Relaxed structures from a DFT study of interstitial H in amorphous InGaZnO4 of low density (4.75 g/cm³)

They can include metastable forms and reference structures, such as a clean host or a free molecule. Learned potentials proposed many of the starting structures, and made any amorphous part.

A periodic cell (Ga24HIn24O96Zn24, charge -1), relaxed in HSE06:
169
Lattice="13.9776 0 0 0 13.9776 0 0 0 13.9776" pbc="T T T"
In 5.853 4.101 0.026
Zn 8.605 12.653 0.027
O 13.243 10.261 0.102
O 2.154 1.346 0.154
O 12.781 3.095 0.227
In 0.527 4.474 0.185
O 10.568 12.641 0.181
O 13.236 0.382 0.291
Zn 3.966 0.545 0.32
O 2.307 5.765 0.457
O 10.729 5.328 0.75
O 10.201 9.661 0.766
Ga 10.646 7.837 0.911
Ga 8.918 5.599 1.01
O 8.803 7.422 0.971
In 11.65 11.049 1.133
O 7.569 11.518 1.215
In 5.238 7.485 1.317
Zn 10.883 3.585 1.528
O 6.297 9.194 1.494
In 8.344 9.483 1.542
Ga 12.908 1.734 1.557
Ga 2.017 7.027 1.737
O 0.279 7.635 1.746
O 3.366 8.317 1.712
In 0.83 12.096 1.654
O 4.276 11.401 1.929
O 4.655 0.694 2.027
O 5.798 3.579 2.034
Ga 6.029 10.964 2.14
Zn 1.911 1.319 2.195
O 0.226 4.766 2.208
O 1.371 10.227 2.276
O 12.872 12.422 2.252
O 2.888 2.987 2.512
Ga 3.152 10.015 2.529
O 2.073 13.438 2.468
O 11.289 7.373 2.583
O 8.667 4.874 2.716
O 0.199 1.868 2.803
O 11.598 2.344 2.754
Ga 4.644 2.368 2.832
O 5.53 6.321 2.99
Zn 3.859 13.131 3.034
In 13.044 6.323 3.084
O 12.039 10.05 3.068
Ga 1.728 4.207 3.24
Zn 6.781 4.734 3.248
O 2.375 6.055 3.279
Zn 0.025 9.341 3.442
O 8.93 9.572 3.533
Ga 12.543 11.664 3.915
O 6.24 10.786 3.987
Ga 4.048 5.976 4.072
In 10.805 8.708 4.165
O 3.477 9.944 4.298
O 11.957 5.047 4.39
In 9.892 5.127 4.367
In 13.074 2.605 4.491
O 5.119 2.127 4.555
O 13.455 7.759 4.568
O 11.127 12.557 4.593
O 0.003 10.965 4.744
O 0.816 3.796 4.767
Ga 7.724 10.076 4.821
O 3.577 4.444 4.935
O 4.167 13.036 4.891
O 9.784 7.05 5.11
O 6.65 5.113 5.199
Zn 6.351 7.073 5.319
O 4.465 7.069 5.439
H 8.972 7.439 5.481
Zn 3.319 8.512 5.541
In 4.668 11.17 5.503
Zn 5.191 3.673 5.649
Zn 11.618 13.975 5.637
Zn 4.928 0.584 5.715
O 13.229 0.908 5.758
O 7.438 8.534 5.823
O 8.245 11.53 5.844
Zn 10.153 11.484 5.849
O 9.238 3.971 5.913
O 10.775 9.678 5.956
Zn 2.007 4.506 6.059
O 6.797 0.441 6.252
O 12.04 3.155 6.348
Zn 12.311 5.041 6.388
Zn 0.489 10.484 6.449
O 1.697 8.686 6.519
In -0.001 7.548 6.602
Ga 7.266 12.737 6.838
Zn 10.161 2.684 6.992
O 0.248 5.517 6.953
O 4.178 9.596 6.996
In 7.597 4.552 7.056
O 10.667 0.752 7.193
O 5.768 11.767 7.199
O 5.817 3.528 7.513
O 13.198 9.193 7.535
O 4.488 1.27 7.686
In 12.69 1.635 7.733
O 10.711 11.885 7.693
O 8.092 6.407 7.787
O 2.574 4.393 7.889
O 11.534 5.987 7.929
O 1.582 11.064 7.902
In 11.215 9.796 8.023
In 6.782 1.447 8.07
In 7.584 8.584 8.067
Ga 2.657 9.485 8.092
O 8.37 2.882 8.311
Zn 3.952 3.148 8.262
Ga 9.911 13.401 8.339
O 8.1 13.517 8.313
Ga 9.834 6.541 8.443
Zn 5.415 10.281 8.423
Ga 0.847 4.457 8.466
O 0.339 2.675 8.582
O 9.722 8.392 8.579
O 13.41 0.088 9.003
O 11.132 2.948 9.004
O 1.596 8.583 9.328
Zn 0.094 9.875 9.318
Ga 4.164 0.698 9.419
O 2.732 13.548 9.446
O 3.732 10.526 9.47
Ga 2.366 11.767 9.471
In 1.16 1.045 9.674
Ga 9.444 3.393 9.741
In 11.932 4.756 9.725
O 12.283 10.539 9.694
O 9.79 5.236 9.833
O 13.941 5.262 9.842
O 5.924 0.846 9.966
O 3.14 2.187 9.984
In 12.403 12.562 10.04
O 10.508 13.502 10.051
O 0.87 11.456 10.484
Zn 2.042 8.13 11.088
O 8.932 2.512 11.258
Zn 9.605 0.534 11.415
Zn 0.928 5.467 11.486
O 2.681 6.414 11.563
O 1.153 1.029 11.695
O 11.666 4.261 11.791
In 6.385 0.791 11.995
O 12.775 12.512 12.086
O 11.348 1.044 12.231
In 2.855 2.345 12.175
O 1.44 3.855 12.448
O 0.97 9.034 12.369
In 0.329 11.05 12.437
O 4.391 0.715 12.488
O 8.116 13.74 12.487
Ga 11.543 2.753 12.817
O 4.179 3.885 12.802
Ga 8.515 3.109 13.002
Ga 3.458 5.59 12.996
Zn 11.774 5.741 13.041
O 13.756 6.086 13.025
O 6.838 2.411 13.171
Ga 11.857 13.583 13.237
Ga 0.909 0.247 13.3
O 11.647 7.638 13.406
O 1.324 12.462 13.628
O 7.895 4.739 13.733
In 13.649 8.173 13.726
O 5.109 6.157 13.777
O 10.021 2.73 13.929
